Relaxed structures: P4/nmm BiOF(001) on F-43m BAs(110)

6 cells of BiOF(001) on 5 of BAs(110), with [120] along [1-11]; the film is strained by +1.4% and −4.5% in the plane and +2.0% along its normal. The learned potential PET-MAD placed the film on the substrate, for up to three pairs of terminations. DFT then relaxed up to 6 Å on each side of the interface, with the rest of the substrate held and the rest of the film rigid, and the same atoms of each slab alone.

The interface (70 As, 70 B, 36 Bi, 36 F and 36 O atoms), relaxed in r2SCAN+rVV10:
248
Lattice="-6.7606 4.7805 0 -3.3803 -9.5609 0 0 0 56" pbc="T T F"
As -3.384 -8.444 7.27
As -6.764 -3.664 7.27
As -3.384 -3.664 7.27
As -6.764 1.116 7.27
As -3.384 1.116 7.27
B -5.073 -7.442 7.797
B -8.454 -2.662 7.797
B -5.073 -2.662 7.797
B -1.693 -2.662 7.797
B -5.073 2.119 7.797
As -8.451 -5.95 9.112
As -5.071 -5.95 9.112
B -6.762 -4.785 9.096
B -3.381 -4.785 9.096
As -8.451 -1.169 9.112
As -5.071 -1.169 9.112
As -1.69 -1.169 9.112
B -6.762 -0.005 9.096
B -3.381 -0.005 9.096
B -0.001 -0.005 9.096
As -3.378 -8.373 10.798
B -5.068 -7.178 10.814
As -6.758 -3.592 10.798
As -3.378 -3.592 10.798
B -8.448 -2.397 10.814
B -5.068 -2.397 10.814
B -1.688 -2.397 10.814
As -6.758 1.188 10.798
As -3.378 1.188 10.798
B -5.068 2.383 10.814
As -5.07 -5.976 12.49
B -6.761 -4.781 12.49
B -3.38 -4.781 12.49
As -8.451 -1.195 12.49
As -5.07 -1.195 12.49
As -1.69 -1.195 12.49
B -6.761 0 12.49
B -3.38 0 12.49
B 0 0 12.49
As -5.07 3.585 12.49
As -3.38 -8.366 14.18
B -5.07 -7.171 14.18
As -6.761 -3.585 14.18
As -3.38 -3.585 14.18
B -8.451 -2.39 14.18
B -5.07 -2.39 14.18
B -1.69 -2.39 14.18
As -6.761 1.195 14.18
As -3.38 1.195 14.18
B -5.07 2.39 14.18
As -5.07 -5.976 15.87
B -6.761 -4.781 15.87
B -3.38 -4.781 15.87
As -8.451 -1.195 15.87
As -5.07 -1.195 15.87
As -1.69 -1.195 15.87
B -6.761 0 15.87
B -3.38 0 15.87
B 0 0 15.87
As -5.07 3.585 15.87
As -3.38 -8.366 17.56
B -5.07 -7.171 17.56
As -6.761 -3.585 17.56
As -3.38 -3.585 17.56
B -8.451 -2.39 17.56
B -5.07 -2.39 17.56
B -1.69 -2.39 17.56
As -6.761 1.195 17.56
As -3.38 1.195 17.56
B -5.07 2.39 17.56
As -5.07 -5.976 19.25
B -6.761 -4.781 19.25
B -3.38 -4.781 19.25
As -8.451 -1.195 19.25
As -5.07 -1.195 19.25
As -1.69 -1.195 19.25
B -6.761 0 19.25
B -3.38 0 19.25
B 0 0 19.25
As -5.07 3.585 19.25
As -3.38 -8.366 20.941
B -5.07 -7.171 20.941
As -6.761 -3.585 20.941
As -3.38 -3.585 20.941
B -8.451 -2.39 20.941
B -5.07 -2.39 20.941
B -1.69 -2.39 20.941
As -6.761 1.195 20.941
As -3.38 1.195 20.941
B -5.07 2.39 20.941
As -5.07 -5.976 22.631
B -6.761 -4.781 22.631
B -3.38 -4.781 22.631
As -8.451 -1.195 22.631
As -5.07 -1.195 22.631
As -1.69 -1.195 22.631
B -6.761 0 22.631
B -3.38 0 22.631
B 0 0 22.631
As -5.07 3.585 22.631
As -3.38 -8.366 24.321
B -5.07 -7.171 24.321
As -6.761 -3.585 24.321
As -3.38 -3.585 24.321
B -8.451 -2.39 24.321
B -5.07 -2.39 24.321
B -1.69 -2.39 24.321
As -6.761 1.195 24.321
As -3.38 1.195 24.321
B -5.07 2.39 24.321
As -5.067 -5.977 26.015
B -10.136 -4.775 26.009
B -6.761 -4.791 25.995
B -3.379 -4.783 26.01
As -8.453 -1.202 26.031
As -5.076 -1.201 26.009
As -1.687 -1.19 26.019
B -6.767 -0.012 25.991
B -3.382 -0.018 25.987
As -5.071 3.585 26.004
As -3.378 -8.366 27.704
B -5.062 -7.176 27.7
As -6.76 -3.577 27.705
As -3.377 -3.591 27.699
B -8.448 -2.402 27.734
B -5.064 -2.419 27.674
B -1.722 -2.385 27.706
As -6.778 1.245 27.67
As -3.372 1.211 27.674
B -5.063 2.369 27.67
B -6.732 -5.083 29.028
B -3.395 -0.27 29.015
B -6.775 -0.234 28.983
B -6.748 4.702 29.317
B -3.377 -4.805 29.358
As -5.059 3.479 29.424
As -5.033 -6.061 29.488
As -1.704 -1.254 29.51
As -8.443 -1.225 29.516
As -5.11 -1.25 29.464
F -3.308 -8.908 30.557
F -3.394 -4.031 30.576
F -7.464 -3.806 31.916
F -5.913 1.023 31.932
F -6.432 -6.986 32.038
F -4.457 -2.218 32.194
Bi -6.851 -1.393 32.64
Bi -5.157 3.371 32.595
Bi -3.593 -7.656 32.739
Bi -5.338 -4.497 32.693
Bi -1.918 -2.93 32.702
Bi -3.686 0.252 32.691
O -8.632 -2.101 33.899
O -1.896 1.011 33.922
O -6.99 2.678 33.918
O -6.959 -5.339 34.049
O -9.519 -4.487 33.968
O -3.537 -3.792 33.992
O -2.72 -1.36 34.01
O -7.778 0.237 33.978
O -4.427 -6.139 34.072
O -6.108 -2.96 34.082
O -5.256 -0.551 34.061
O -4.438 1.815 34.069
Bi -6.101 -6.937 35.336
Bi -2.691 -5.331 35.338
Bi -7.85 -3.747 35.309
Bi -4.389 -2.158 35.34
Bi -1.025 -0.54 35.294
Bi -6.165 1.057 35.297
F -3.57 -7.74 36.171
F -5.231 -4.591 36.2
F -1.896 -2.985 36.169
F -6.97 -1.292 36.185
F -3.517 0.165 36.18
F -5.3 3.523 36.159
F -6.077 -6.935 38.107
F -2.696 -5.342 38.107
F -7.767 -3.748 38.107
F -4.386 -2.155 38.107
F -1.006 -0.561 38.107
F -6.077 1.032 38.107
Bi -3.542 -7.733 38.964
Bi -5.232 -4.546 38.964
Bi -1.852 -2.952 38.964
Bi -6.922 -1.359 38.964
Bi -3.542 0.234 38.964
Bi -5.232 3.421 38.964
O -4.386 -6.138 40.305
O -6.92 -5.343 40.266
O -9.456 -4.545 40.305
O -3.54 -3.749 40.266
O -6.076 -2.951 40.305
O -8.61 -2.156 40.266
O -2.696 -1.358 40.305
O -5.23 -0.562 40.266
O -7.766 0.236 40.305
O -1.849 1.031 40.266
O -4.386 1.829 40.305
O -6.92 2.625 40.266
Bi -6.07 -6.935 41.608
Bi -2.69 -5.341 41.608
Bi -7.761 -3.748 41.608
Bi -4.38 -2.154 41.608
Bi -1 -0.561 41.608
Bi -6.07 1.033 41.608
F -3.539 -7.733 42.465
F -5.229 -4.546 42.465
F -1.849 -2.953 42.465
F -6.919 -1.359 42.465
F -3.539 0.234 42.465
F -5.229 3.421 42.465
F -6.068 -6.927 44.404
F -2.687 -5.334 44.404
F -7.758 -3.74 44.404
F -4.378 -2.147 44.404
F -0.997 -0.553 44.404
F -6.068 1.04 44.404
Bi -3.565 -7.725 45.276
Bi -5.255 -4.538 45.276
Bi -1.875 -2.944 45.276
Bi -6.945 -1.351 45.276
Bi -3.565 0.243 45.276
Bi -5.255 3.43 45.276
O -4.404 -6.13 46.606
O -6.94 -5.334 46.566
O -9.475 -4.537 46.606
O -3.559 -3.74 46.566
O -6.094 -2.943 46.606
O -8.63 -2.147 46.566
O -2.714 -1.35 46.606
O -5.25 -0.554 46.566
O -7.785 0.244 46.606
O -1.869 1.04 46.566
O -4.404 1.837 46.606
O -6.94 2.633 46.566
Bi -6.101 -6.935 47.906
Bi -2.721 -5.341 47.906
Bi -7.792 -3.748 47.906
Bi -4.411 -2.155 47.906
Bi -1.031 -0.561 47.906
Bi -6.101 1.032 47.906
F -3.54 -7.702 48.704
F -5.23 -4.515 48.704
F -1.849 -2.921 48.704
F -6.92 -1.328 48.704
F -3.54 0.266 48.704
F -5.23 3.453 48.704

The strained slab of P4/nmm BiOF(001) alone (36 Bi, 36 F and 36 O atoms), relaxed in r2SCAN+rVV10:
108
Lattice="-6.7606 4.7805 0 -3.3803 -9.5609 0 0 0 30.24" pbc="T T F"
F -5.914 -6.887 6.722
F -2.535 -5.295 6.72
F -7.604 -3.696 6.718
F -4.229 -2.109 6.722
F -0.85 -0.509 6.723
F -5.918 1.083 6.719
Bi -3.629 -7.755 7.524
Bi -5.321 -4.568 7.524
Bi -1.941 -2.973 7.524
Bi -7.008 -1.38 7.524
Bi -3.632 0.211 7.522
Bi -5.322 3.404 7.522
O -6.938 -5.338 8.823
O -3.558 -3.746 8.82
O -8.625 -2.153 8.818
O -5.247 -0.559 8.823
O -1.866 1.035 8.82
O -6.937 2.629 8.822
O -4.4 -6.133 8.858
O -9.468 -4.537 8.864
O -6.088 -2.946 8.859
O -2.708 -1.349 8.861
O -7.776 0.243 8.859
O -4.399 1.837 8.858
Bi -6.112 -6.941 10.154
Bi -2.732 -5.349 10.152
Bi -7.802 -3.751 10.156
Bi -4.422 -2.162 10.155
Bi -1.042 -0.567 10.156
Bi -6.111 1.029 10.156
F -3.494 -7.724 11.011
F -5.184 -4.538 11.009
F -1.804 -2.944 11.009
F -6.872 -1.345 11.011
F -3.494 0.245 11.01
F -5.181 3.435 11.009
F -6.046 -6.936 12.955
F -2.666 -5.343 12.955
F -7.736 -3.749 12.955
F -4.356 -2.156 12.955
F -0.975 -0.562 12.955
F -6.046 1.031 12.955
Bi -3.511 -7.734 13.812
Bi -5.201 -4.547 13.812
Bi -1.821 -2.953 13.812
Bi -6.891 -1.36 13.812
Bi -3.511 0.234 13.812
Bi -5.201 3.421 13.812
O -6.889 -5.343 15.114
O -3.509 -3.75 15.114
O -8.579 -2.156 15.114
O -5.199 -0.563 15.114
O -1.819 1.031 15.114
O -6.889 2.624 15.114
O -4.355 -6.139 15.153
O -9.425 -4.545 15.153
O -6.045 -2.952 15.153
O -2.665 -1.358 15.153
O -7.735 0.235 15.153
O -4.355 1.829 15.153
Bi -6.04 -6.935 16.456
Bi -2.659 -5.342 16.456
Bi -7.73 -3.748 16.456
Bi -4.349 -2.155 16.456
Bi -0.969 -0.561 16.456
Bi -6.039 1.032 16.456
F -3.508 -7.734 17.313
F -5.198 -4.547 17.313
F -1.818 -2.953 17.313
F -6.888 -1.36 17.313
F -3.508 0.234 17.313
F -5.198 3.421 17.313
F -6.037 -6.928 19.252
F -2.657 -5.334 19.252
F -7.727 -3.741 19.252
F -4.347 -2.147 19.252
F -0.966 -0.554 19.252
F -6.037 1.04 19.252
Bi -3.534 -7.725 20.124
Bi -5.224 -4.538 20.124
Bi -1.844 -2.945 20.124
Bi -6.914 -1.352 20.124
Bi -3.534 0.242 20.124
Bi -5.224 3.429 20.124
O -6.909 -5.335 21.414
O -3.528 -3.741 21.414
O -8.599 -2.148 21.414
O -5.219 -0.554 21.414
O -1.838 1.039 21.414
O -6.909 2.633 21.414
O -4.373 -6.131 21.455
O -9.444 -4.537 21.455
O -6.064 -2.944 21.455
O -2.683 -1.35 21.455
O -7.754 0.243 21.455
O -4.373 1.837 21.455
Bi -6.071 -6.936 22.754
Bi -2.69 -5.342 22.754
Bi -7.761 -3.749 22.754
Bi -4.38 -2.155 22.754
Bi -1 -0.562 22.754
Bi -6.071 1.032 22.754
F -3.509 -7.703 23.552
F -5.199 -4.516 23.552
F -1.819 -2.922 23.552
F -6.889 -1.328 23.552
F -3.509 0.265 23.552
F -5.199 3.452 23.552
